Relaxed structures from a DFT study of the reaction Si-O + H2O → Si-OH + H-O of one molecule with one Si-O bond in amorphous SiO2 with one OH group to six Si (modelled as Si36O75H6)

They can include metastable forms, forms that only their symmetry keeps from distorting, and reference structures, such as a clean host or a free molecule. Many lattices were held, and may come from another functional. Learned potentials proposed many of the starting structures, and made any amorphous part.

A cell of the film after the gas was taken out (6 H, 75 O and 36 Si atoms), relaxed in r2SCAN+rVV10:
117
Lattice="12.1212 -0.1404 -0.359 -0.1419 11.7578 -0.3131 -0.3611 -0.3112 11.8695" pbc="T T T"
O 7.991 0.901 -0.152
O 9.304 9.632 -0.187
O 0.44 0.037 0.023
Si 1.953 0.57 0.207
Si 7.638 4.345 0.207
O 10.538 1.42 0.272
O 8.824 3.329 0.604
O 7.966 5.877 0.575
Si 9.035 1.729 0.763
O 1.803 2.079 0.756
Si 2.25 3.622 0.762
O 6.303 3.794 0.911
O 2.55 11.324 0.936
O 3.476 7.663 1.188
O 3.749 3.616 1.341
Si 9.783 9.282 1.315
O 11.399 9.277 1.359
O 1.31 4.593 1.651
O 9.377 7.777 1.739
Si 5.125 4.181 1.924
Si 8.055 6.861 1.863
O 6.841 7.949 1.903
O 5.053 5.778 2.049
O 8.903 1.254 2.295
O 0.472 7.072 2.259
O 9.158 10.382 2.314
Si 3.988 6.901 2.515
Si 2.13 10.941 2.466
Si 0.25 8.607 2.722
O 1.657 9.406 2.681
Si 1.233 5.744 2.791
O 5.79 10.221 2.804
O 1.049 0.176 3.139
O 8.09 5.865 3.136
O 2.733 6.189 3.244
Si 6.156 8.693 3.166
Si 9.319 0.082 3.342
O 5.457 3.53 3.345
O 3.376 11.153 3.447
O 4.768 7.909 3.508
O 5.64 0.952 3.8
O 11.688 8.484 3.833
Si 4.944 11.205 3.778
O 10.815 0.33 3.91
O 0.381 2.539 4.08
O 0.425 5.166 4.056
H 8.02 6.15 4.055
Si 0.228 0.946 4.28
O 3.347 2.307 4.264
Si 4.969 2.349 4.302
H 7.492 0.653 4.447
O 7.178 8.678 4.414
O 8.283 0.106 4.583
H 2.891 1.884 5.005
Si 0.256 3.871 4.989
O 10.891 3.683 5.291
Si 11.189 8.689 5.345
O 5.074 10.81 5.339
O 9.602 9.051 5.42
O 0.906 0.585 5.714
Si 8.064 8.659 5.75
O 5.532 2.622 5.781
H 5.932 10.693 5.772
O 1.378 3.945 6.157
O 11.454 7.328 6.175
O 7.996 7.117 6.264
O -0.058 10.007 6.368
Si 0.429 11.491 6.736
Si 10.405 4 6.798
O 8.954 4.717 6.807
O 4.78 5.017 6.768
O 7.384 9.658 6.854
Si 4.903 3.424 7.026
H 5.428 5.59 7.206
O 3.411 2.808 7.31
O 11.52 5.01 7.433
O 11.497 0.301 7.524
Si 8.482 6.138 7.46
Si 1.969 3.51 7.595
Si 11.33 6.602 7.616
O 1.779 11.515 7.631
O 10.393 2.676 7.716
O 5.917 3.129 8.245
O 9.803 6.785 8.164
Si 11.586 1.734 8.272
O 0.919 2.503 8.303
O 7.219 5.963 8.443
Si 7.217 9.78 8.474
O 2.269 4.708 8.652
O 0.296 7.297 9.011
O 5.886 9.011 9.01
O 3.583 10.209 8.963
O 7.07 11.339 8.951
O 8.519 9.058 9.113
Si 2.137 10.894 9.074
H 7.251 5.336 9.189
O 0.962 9.822 9.364
Si 5.685 3.107 9.829
O 11.409 1.523 9.86
O 9.886 11.052 9.896
Si 4.715 9.626 9.959
Si 2.89 4.653 10.145
Si 0.375 8.509 10.08
O 4.301 3.852 10.18
O 10.98 8.64 10.195
Si 9.611 9.491 10.22
O 5.685 1.569 10.308
O 6.948 3.941 10.473
O 2.313 0.21 10.616
Si 6.522 0.222 10.612
O 3.131 6.144 10.688
O 5.364 10.834 10.841
Si 10.949 0.401 10.927
O 4.04 8.552 10.936
O 1.862 3.873 11.117
O 1.4 8.078 11.254
Si 2.916 7.531 11.477
